Relaxed surfaces of Mo3Ru (Pm-3n)

Miller indices refer to the conventional cell with roughly a = 5.0 Å. A slab's termination, or an adsorbate's site, needn't be the most stable one. Unless it was free, the lattice is the bulk crystal's, which may come from another functional.

A (100) slab (18 Mo and 6 Ru atoms), relaxed in r2SCAN with the first 8 atoms held:
24
Lattice="4.9576 0 0 0 4.9576 0 0 0 28.2135" pbc="T T F"
Mo 0 2.479 12.248
Ru 0 0 13.487
Mo 2.479 1.239 13.487
Mo 2.479 3.718 13.487
Mo 0 2.479 14.726
Mo 1.239 0 15.966
Mo 3.718 0 15.966
Ru 2.479 2.479 15.966
Mo 0 2.479 7.442
Ru 0 0 8.45
Mo 2.479 1.23 8.587
Mo 2.479 3.727 8.587
Mo 0 2.479 9.754
Mo 1.244 0 11.004
Mo 3.714 0 11.004
Ru 2.479 2.479 10.998
Mo 0 2.479 17.262
Ru 0 0 18.442
Mo 2.479 1.234 18.407
Mo 2.479 3.724 18.407
Mo 0 2.479 19.871
Mo 1.214 0 20.741
Mo 3.743 0 20.741
Ru 2.479 2.479 20.765

A (100) slab (36 Mo and 12 Ru atoms), relaxed in r2SCAN:
48
Lattice="7.0112 0 0 0 7.0112 0 0 0 29.4529" pbc="T T F"
Mo 1.753 1.753 7.479
Ru 0.065 0.065 8.593
Mo 4.428 0.836 8.649
Mo 6.089 2.669 8.649
Ru 3.441 3.441 8.593
Mo 0.836 4.428 8.649
Mo 2.669 6.089 8.649
Mo 5.258 5.258 9.561
Mo 1.753 1.753 9.771
Mo 6.131 0.878 11.033
Mo 4.386 2.627 11.033
Ru 7.009 3.508 10.993
Mo 2.627 4.386 11.033
Mo 0.878 6.131 11.033
Ru 3.508 7.009 10.993
Mo 5.258 5.258 12.154
Mo 1.753 1.753 12.312
Mo 4.384 0.872 13.493
Mo 6.133 2.634 13.493
Ru 3.521 3.521 13.464
Mo 0.872 4.384 13.493
Mo 2.634 6.133 13.493
Ru 6.995 6.995 13.464
Mo 5.258 5.258 14.694
Mo 1.753 1.753 14.759
Ru 3.49 0.016 15.988
Mo 6.139 0.878 15.96
Mo 4.378 2.628 15.96
Ru 0.016 3.49 15.988
Mo 2.628 4.378 15.96
Mo 0.878 6.139 15.96
Mo 5.258 5.258 17.141
Mo 1.753 1.753 17.299
Mo 4.384 0.881 18.42
Mo 6.133 2.625 18.42
Mo 0.881 4.384 18.42
Mo 2.625 6.133 18.42
Ru 0.002 0.002 18.46
Ru 3.504 3.504 18.46
Mo 5.258 5.258 19.682
Mo 1.753 1.753 19.892
Mo 6.175 0.922 20.804
Mo 4.342 2.584 20.804
Mo 2.584 4.342 20.804
Mo 0.922 6.175 20.804
Ru 6.946 3.57 20.86
Ru 3.57 6.946 20.86
Mo 5.258 5.258 21.974

A (210) slab (60 Mo and 20 Ru atoms), relaxed in r2SCAN:
80
Lattice="4.9576 0 0 0 22.1712 0 0 0 25.6656" pbc="T T F"
Ru 0 22.099 7.604
Mo 0 4.552 8.065
Mo 0 15.641 8.101
Mo 2.479 0.634 8.304
Ru 2.479 3.264 8.396
Ru 2.479 14.31 8.447
Mo 2.479 5.997 8.525
Mo 2.479 11.592 8.472
Mo 2.479 17.04 8.508
Mo 1.239 8.855 8.627
Mo 3.719 8.855 8.627
Mo 1.271 19.923 8.579
Mo 3.687 19.923 8.579
Mo 0 2.328 8.909
Mo 0 13.399 8.939
Ru 0 17.818 9.346
Ru 0 6.718 9.363
Mo 0 11.14 9.909
Mo 0 0.046 10.07
Mo 2.479 1.64 10.539
Mo 1.238 4.444 10.641
Mo 3.719 4.444 10.641
Mo 2.479 7.202 10.642
Mo 2.479 12.712 10.588
Mo 2.479 18.263 10.63
Ru 2.479 21.114 10.571
Ru 2.479 10.026 10.684
Mo 1.234 15.514 10.652
Mo 3.724 15.514 10.652
Mo 0 8.931 11.219
Mo 0 19.994 11.213
Ru 0 2.219 11.695
Ru 0 13.285 11.69
Mo 0 6.643 12.222
Mo 0 17.711 12.204
Mo 2.479 2.799 12.788
Ru 2.479 5.543 12.833
Mo 1.231 11.097 12.828
Mo 3.727 11.097 12.828
Mo 2.479 13.873 12.831
Ru 2.479 16.628 12.833
Mo 2.479 19.384 12.835
Mo 1.231 22.16 12.837
Mo 3.727 22.16 12.837
Mo 2.479 8.287 12.878
Mo 0 4.442 13.443
Mo 0 15.546 13.462
Ru 0 8.867 13.971
Ru 0 19.972 13.976
Mo 0 2.155 14.446
Mo 0 13.263 14.453
Ru 2.479 1.06 14.982
Mo 2.479 3.883 15.023
Mo 1.238 6.641 15.025
Mo 3.719 6.641 15.025
Mo 2.479 14.994 15.035
Mo 1.234 17.743 15.014
Mo 3.724 17.743 15.014
Mo 2.479 9.445 15.126
Ru 2.479 12.143 15.094
Mo 2.479 20.545 15.078
Mo 0 11.039 15.596
Mo 0 22.116 15.757
Ru 0 4.367 16.302
Ru 0 15.439 16.319
Mo 0 19.858 16.726
Mo 0 8.757 16.757
Mo 1.239 2.23 17.039
Mo 3.719 2.23 17.039
Mo 2.479 5.088 17.141
Mo 1.271 13.334 17.087
Mo 3.687 13.334 17.087
Mo 2.479 16.217 17.158
Ru 2.479 18.947 17.219
Mo 2.479 21.665 17.193
Ru 2.479 7.822 17.27
Mo 2.479 10.452 17.361
Mo 0 6.534 17.6
Mo 0 17.616 17.564
Ru 0 11.158 18.062

A (111) slab (48 Mo and 16 Ru atoms), relaxed in r2SCAN:
64
Lattice="7.0112 0 0 0 12.1437 0 0 0 26.0292" pbc="T T F"
Ru 0.015 0 7.604
Mo 5.255 2.268 8.245
Mo 6.399 6.559 8.224
Mo 5.929 9.491 8.229
Mo 2.844 0.318 8.252
Mo 2.362 3.429 8.295
Mo 1.771 8.382 8.274
Ru 6.927 4.117 8.772
Ru 3.578 10.063 8.8
Mo 5.265 0.059 9.333
Mo 0.951 1.521 9.332
Mo 4.28 4.577 9.328
Mo 0.844 10.574 9.342
Mo 1.76 6.157 9.35
Mo 4.434 7.431 9.351
Ru 3.531 2.012 10.21
Ru 6.983 8.111 10.231
Mo 1.767 4.08 10.843
Mo 6.152 2.496 10.901
Mo 6.098 5.52 10.897
Mo 2.658 8.574 10.857
Mo 5.283 10.15 10.924
Mo 2.607 11.649 10.882
Ru 3.48 6.069 11.602
Ru 0.027 12.134 11.564
Mo 4.399 0.495 12.292
Mo 1.738 2.035 12.294
Mo 4.368 3.555 12.268
Mo 0.892 6.581 12.273
Mo 5.229 8.071 12.275
Mo 0.893 9.625 12.303
Ru 0.008 4.074 13.014
Ru 3.498 10.094 13.015
Mo 6.118 1.529 13.738
Mo 2.613 4.542 13.726
Mo 1.767 12.132 13.735
Mo 5.287 6.097 13.755
Mo 2.614 7.586 13.757
Mo 6.149 10.613 13.761
Ru 0.025 8.099 14.428
Ru 3.479 2.034 14.465
Mo 0.899 2.518 15.147
Mo 5.233 4.017 15.106
Mo 4.418 8.648 15.132
Mo 4.365 11.671 15.128
Mo 0.848 5.593 15.172
Mo 1.738 10.087 15.186
Ru 6.985 0.012 15.819
Ru 3.534 6.056 15.798
Mo 2.555 0.503 16.697
Mo 5.252 1.965 16.696
Mo 2.661 3.594 16.687
Mo 6.083 6.737 16.679
Mo 1.745 8.011 16.679
Mo 6.236 9.591 16.701
Ru 6.938 4.105 17.23
Ru 3.589 10.05 17.257
Mo 1.143 10.739 17.734
Mo 0.662 1.706 17.777
Mo 4.587 4.676 17.8
Mo 1.735 5.785 17.755
Mo 4.118 7.608 17.805
Mo 5.262 11.899 17.784
Ru 3.491 2.024 18.425

A (110) slab (36 Mo and 12 Ru atoms), relaxed in r2SCAN:
48
Lattice="4.9576 0 0 0 14.0223 0 0 0 25.0967" pbc="T T F"
Mo 1.241 12.265 7.538
Mo 3.717 12.265 7.538
Mo 0 0.844 8.199
Mo 2.479 9.681 8.195
Mo 2.479 2.481 8.414
Mo 0 8.042 8.398
Ru 2.479 0.008 8.925
Ru 0 10.502 8.919
Ru 0 3.347 9.09
Ru 2.479 7.21 9.079
Mo 2.479 4.496 9.814
Mo 0 6.082 9.846
Mo 2.479 11.323 9.978
Mo 0 13.211 9.97
Mo 1.242 1.762 10.829
Mo 3.716 1.762 10.829
Mo 1.234 8.751 10.844
Mo 3.724 8.751 10.844
Mo 0 4.396 11.624
Mo 2.479 13.173 11.647
Mo 2.479 6.118 11.658
Mo 0 11.339 11.652
Ru 0 0 12.548
Ru 2.479 3.514 12.488
Ru 0 7.011 12.548
Ru 2.479 10.508 12.608
Mo 2.479 0.849 13.449
Mo 0 2.683 13.445
Mo 2.479 7.905 13.439
Mo 0 9.626 13.473
Mo 1.234 5.271 14.253
Mo 3.724 5.271 14.253
Mo 1.242 12.26 14.267
Mo 3.716 12.26 14.267
Mo 0 0.811 15.127
Mo 2.479 2.7 15.119
Mo 0 7.94 15.251
Mo 2.479 9.526 15.283
Ru 2.479 6.813 16.018
Ru 0 10.675 16.007
Ru 0 3.52 16.178
Ru 2.479 14.014 16.172
Mo 0 5.981 16.699
Mo 2.479 11.541 16.683
Mo 2.479 4.341 16.902
Mo 0 13.179 16.897
Mo 1.241 1.757 17.558
Mo 3.717 1.757 17.558

A (211) slab (36 Mo and 12 Ru atoms), relaxed in r2SCAN:
48
Lattice="7.0112 0 0 0 8.5869 0 0 0 25.7117" pbc="T T F"
Mo 2.432 3.647 7.644
Mo 4.579 7.94 7.644
Mo 1.71 0.514 7.881
Ru 6.935 2.719 7.912
Mo 5.301 4.807 7.881
Ru 0.077 7.013 7.912
Mo 4.237 2.192 8.285
Mo 2.774 6.485 8.285
Mo 6.062 0.77 9.289
Mo 0.949 5.063 9.289
Mo 1.761 2.13 9.757
Mo 5.25 6.424 9.757
Ru 3.449 0.026 9.913
Ru 3.562 4.32 9.913
Mo 6.157 3.591 10.299
Mo 0.854 7.884 10.299
Mo 4.368 2.153 11.319
Mo 2.643 6.447 11.319
Ru 0.001 1.396 11.816
Ru 7.01 5.689 11.816
Mo 1.723 3.532 11.877
Mo 5.288 7.826 11.877
Mo 2.615 0.736 12.386
Mo 4.397 5.029 12.386
Mo 6.12 3.558 13.326
Mo 0.891 7.851 13.326
Mo 5.229 0.761 13.834
Mo 1.782 5.054 13.834
Ru 3.507 2.898 13.896
Ru 3.505 7.191 13.896
Mo 0.862 2.14 14.393
Mo 6.149 6.434 14.393
Mo 2.652 0.703 15.412
Mo 4.359 4.996 15.412
Ru 6.955 4.267 15.799
Ru 0.056 8.561 15.799
Mo 5.267 2.163 15.954
Mo 1.745 6.456 15.954
Mo 2.557 3.523 16.423
Mo 4.454 7.817 16.423
Mo 0.731 2.102 17.427
Mo 6.28 6.395 17.427
Ru 3.429 1.574 17.8
Mo 5.216 3.78 17.831
Ru 3.582 5.868 17.8
Mo 1.795 8.073 17.831
Mo 5.937 0.647 18.068
Mo 1.074 4.94 18.068

A (310) slab (84 Mo and 28 Ru atoms), relaxed in r2SCAN:
112
Lattice="4.9576 0 0 0 31.3549 0 0 0 25.5542" pbc="T T F"
Mo 1.243 29.05 7.606
Mo 3.714 29.05 7.606
Mo 2.479 0.339 7.802
Mo 2.479 16.268 7.774
Mo 0 4.332 7.927
Mo 0 20.073 7.891
Ru 2.479 2.983 8.126
Ru 2.479 18.913 8.079
Ru 0 10.794 8.298
Ru 0 26.688 8.441
Mo 0 2.012 8.515
Mo 2.479 5.666 8.53
Mo 0 17.737 8.485
Mo 2.479 21.486 8.535
Mo 1.27 8.502 8.965
Mo 3.687 8.502 8.965
Mo 2.479 11.452 9.095
Mo 1.266 24.304 9.076
Mo 3.692 24.304 9.076
Mo 0 15.399 9.219
Mo 2.479 27.018 9.203
Mo 0 31.022 9.219
Ru 0 6.306 9.441
Ru 2.479 14.093 9.443
Ru 0 22.046 9.478
Ru 2.479 29.749 9.783
Mo 0 13.049 9.904
Mo 2.479 16.891 9.993
Mo 2.479 1.095 10.079
Mo 0 28.718 10.232
Mo 1.236 19.614 10.448
Mo 3.722 19.614 10.448
Mo 1.234 3.877 10.474
Mo 3.724 3.877 10.474
Mo 0 10.619 10.726
Mo 2.479 6.612 10.794
Mo 2.479 22.335 10.837
Mo 0 26.311 10.955
Ru 2.479 9.46 11.082
Ru 0 1.553 11.247
Ru 0 17.287 11.195
Ru 2.479 25.155 11.304
Mo 2.479 12.143 11.432
Mo 0 8.252 11.574
Mo 0 23.939 11.68
Mo 2.479 27.813 11.682
Mo 1.247 14.903 11.868
Mo 3.711 14.903 11.868
Mo 1.232 30.59 12.098
Mo 3.725 30.59 12.098
Mo 0 5.858 12.275
Mo 0 21.537 12.296
Mo 2.479 1.984 12.436
Mo 2.479 17.684 12.394
Ru 0 12.554 12.635
Ru 2.479 4.703 12.777
Ru 2.479 20.381 12.777
Ru 0 28.208 12.919
Mo 2.479 7.422 13.119
Mo 2.479 23.077 13.16
Mo 0 3.549 13.279
Mo 0 19.225 13.258
Mo 1.232 10.171 13.457
Mo 3.725 10.171 13.457
Mo 1.247 25.858 13.686
Mo 3.711 25.858 13.686
Mo 2.479 12.949 13.872
Mo 0 16.823 13.874
Mo 0 1.154 13.981
Mo 2.479 28.618 14.122
Ru 0 7.853 14.307
Ru 2.479 15.607 14.25
Ru 0 23.474 14.359
Ru 2.479 31.301 14.472
Mo 0 14.45 14.599
Mo 2.479 18.426 14.717
Mo 2.479 2.795 14.76
Mo 0 30.143 14.828
Mo 1.234 5.53 15.08
Mo 3.724 5.53 15.08
Mo 1.236 21.147 15.106
Mo 3.722 21.147 15.106
Mo 0 12.043 15.322
Mo 2.479 8.311 15.475
Mo 2.479 23.87 15.561
Mo 0 27.713 15.65
Ru 2.479 11.012 15.771
Ru 0 3.1 16.113
Ru 0 18.715 16.077
Ru 2.479 26.668 16.112
Mo 0 9.739 16.335
Mo 0 25.362 16.335
Mo 2.479 13.744 16.351
Mo 1.266 16.457 16.478
Mo 3.692 16.457 16.478
Mo 2.479 29.309 16.459
Mo 1.27 0.904 16.59
Mo 3.687 0.904 16.59
Mo 2.479 3.74 17.025
Mo 0 7.395 17.04
Mo 2.479 19.275 17.019
Ru 0 14.073 17.114
Mo 0 23.024 17.069
Ru 0 29.968 17.256
Ru 2.479 6.423 17.428
Ru 2.479 21.848 17.475
Mo 0 5.075 17.627
Mo 0 20.689 17.664
Mo 2.479 9.067 17.752
Mo 2.479 24.493 17.78
Mo 1.243 11.712 17.948
Mo 3.714 11.712 17.948

A (321) slab (48 Mo and 16 Ru atoms), relaxed in r2SCAN:
64
Lattice="8.5869 0 0 2.8623 10.7097 0 0 0 24.5174" pbc="T T F"
Mo 3.337 1.785 7.58
Mo 0.8 0.248 7.835
Ru 1.2 3.156 7.782
Mo 2.371 5.585 7.8
Mo 7.972 9.584 7.766
Ru 5.806 3.165 7.863
Mo 7.83 4.988 7.975
Mo 6.448 7.522 8.101
Mo 3.489 7.997 8.555
Mo 5.097 5.606 8.676
Mo 9.348 7.104 8.799
Ru 5.634 9.949 8.81
Mo 7.918 1.842 8.949
Ru 10.186 9.878 8.886
Mo 5.021 0.962 9.182
Mo 3.608 3.68 9.263
Mo 9.263 4.402 9.939
Mo 2.176 1.73 10.032
Mo 7.933 8.797 10.216
Mo 6.517 3.439 10.296
Ru 7.146 6.124 10.322
Ru 2.842 6.119 10.352
Mo 4.976 7.88 10.556
Mo 3.596 10.518 10.666
Mo 10.712 8.6 11.226
Mo 6.425 0.592 11.272
Mo 6.407 10.326 11.51
Ru 4.305 2.326 11.553
Ru 8.597 2.295 11.604
Mo 5.002 4.962 11.579
Mo 9.269 6.703 11.872
Mo 2.159 3.989 11.955
Mo 7.905 4.772 12.646
Mo 6.428 7.486 12.562
Mo 3.584 6.513 12.938
Ru 8.577 9.18 12.913
Mo 2.18 1.148 13.008
Ru 4.282 9.149 12.964
Mo 7.886 0.173 13.245
Mo 6.461 2.875 13.291
Mo 4.991 0.957 13.851
Mo 3.611 3.595 13.961
Ru 1.441 5.35 14.195
Ru 5.745 5.356 14.165
Mo 10.657 8.035 14.222
Mo 9.241 2.678 14.302
Mo 6.411 9.744 14.486
Mo 7.911 7.073 14.578
Mo 4.979 7.795 15.255
Mo 3.566 10.513 15.335
Ru 6.988 1.596 15.631
Mo 9.256 9.633 15.568
Ru 2.953 1.526 15.708
Mo 7.825 4.37 15.718
Mo 3.489 5.869 15.841
Mo 5.098 3.478 15.963
Mo 2.139 3.953 16.416
Mo 9.344 6.487 16.542
Mo 4.925 0.516 16.682
Mo 6.216 5.89 16.718
Ru 2.781 8.31 16.655
Ru 7.387 8.319 16.736
Mo 0.615 1.89 16.751
Mo 5.25 9.69 16.938

A (221) slab (84 Mo and 28 Ru atoms), relaxed in r2SCAN:
112
Lattice="11.0856 0 0 -4.4342 13.3027 0 0 0 26.1478" pbc="T T F"
Mo 1.662 1.169 7.465
Mo 7.17 1.145 7.588
Ru 4.326 1.57 7.584
Mo -3.534 11.794 7.98
Mo 10.18 0.723 8.108
Mo 3.141 4.014 8.177
Mo -1.325 4.976 8.171
Ru 3.545 12.21 8.185
Ru 5.443 5.503 8.366
Mo 7.618 7.433 8.403
Mo 1.297 10.85 8.386
Mo -1.243 12.442 8.583
Mo 1.071 5.859 8.696
Mo 0.754 2.94 8.828
Ru 8.872 2.781 8.878
Mo 6.165 2.917 8.908
Mo -1.444 9.601 8.976
Ru 6.69 9.642 8.986
Mo 4.064 9.488 9.085
Mo 1.027 13.25 9.318
Mo 3.219 6.677 9.401
Ru -1.102 7.109 9.623
Mo 7.756 5.345 9.685
Mo 1.133 8.722 9.675
Mo 5.526 12.095 9.711
Mo 3.345 2.089 9.755
Ru 1.15 0.403 9.902
Mo 7.716 0.7 10.227
Mo 5.476 7.372 10.158
Mo -0.554 4.391 10.552
Mo 4.954 4.38 10.563
Mo -2.788 11.031 10.581
Mo 2.764 11.029 10.555
Ru 2.219 4.433 10.686
Ru -0.031 11.109 10.685
Mo 9.999 1.498 10.961
Mo 7.761 8.065 11.003
Mo 3.363 0.188 11.448
Ru 5.522 1.835 11.401
Mo 7.76 3.522 11.421
Mo 1.074 6.876 11.389
Mo 5.549 10.187 11.428
Ru 3.319 8.527 11.46
Mo -1.096 8.874 11.796
Mo 1.111 2.238 11.858
Mo -1.639 5.924 12.208
Mo 3.874 5.939 12.234
Ru 6.635 5.912 12.211
Ru 4.493 12.535 12.235
Mo -3.864 12.558 12.286
Mo 1.734 12.58 12.264
Mo 3.315 2.964 12.727
Mo 1.104 9.6 12.659
Mo 7.809 1.616 13.036
Ru -1.109 3.326 13.074
Mo 1.059 5.035 13.112
Mo 5.551 8.328 13.054
Ru -3.326 9.977 13.074
Mo -1.117 11.626 13.094
Mo 5.554 3.687 13.421
Mo 3.331 10.354 13.488
Ru 2.233 0.74 13.936
Mo 4.994 0.712 13.914
Mo 10.508 0.727 13.94
Ru -0.058 7.419 13.912
Mo 2.7 7.374 13.884
Mo 8.298 7.397 13.862
Mo 7.757 4.413 14.29
Mo 5.53 11.08 14.352
Mo 1.109 3.129 14.727
Ru 3.347 4.816 14.747
Mo 5.505 6.464 14.7
Mo -1.114 9.767 14.72
Ru 1.115 11.427 14.688
Mo 3.36 13.078 14.759
Mo -3.327 11.889 15.145
Mo -1.13 5.153 15.187
Ru 6.649 2.218 15.462
Ru 4.466 8.845 15.463
Mo 3.915 2.271 15.584
Mo 9.422 2.26 15.596
Mo 1.67 8.925 15.593
Mo 7.222 8.923 15.566
Mo 1.152 5.951 15.92
Mo -1.041 12.582 15.99
Ru 7.718 6.249 16.246
Mo 5.524 4.562 16.393
Mo -1.092 7.859 16.437
Mo 1.112 1.306 16.463
Mo 3.301 11.232 16.473
Ru 5.537 12.845 16.525
Mo 1.215 13.277 16.747
Mo 3.407 6.704 16.83
Mo 0.371 10.466 17.062
Mo 2.704 3.735 17.24
Ru -2.255 10.312 17.162
Mo 5.878 10.353 17.172
Mo 8.114 3.711 17.32
Ru -0.003 3.871 17.27
Mo 7.797 0.793 17.451
Mo 5.677 7.512 17.565
Mo -3.183 12.521 17.744
Ru 3.426 1.148 17.782
Mo 3.137 9.105 17.762
Mo 10.193 1.675 17.977
Mo 5.728 2.637 17.971
Mo -1.312 5.928 18.04
Ru 0.889 7.745 17.963
Mo 7.969 8.16 18.168
Ru 4.543 5.081 18.564
Mo 1.698 5.506 18.559
Mo 7.207 5.482 18.683
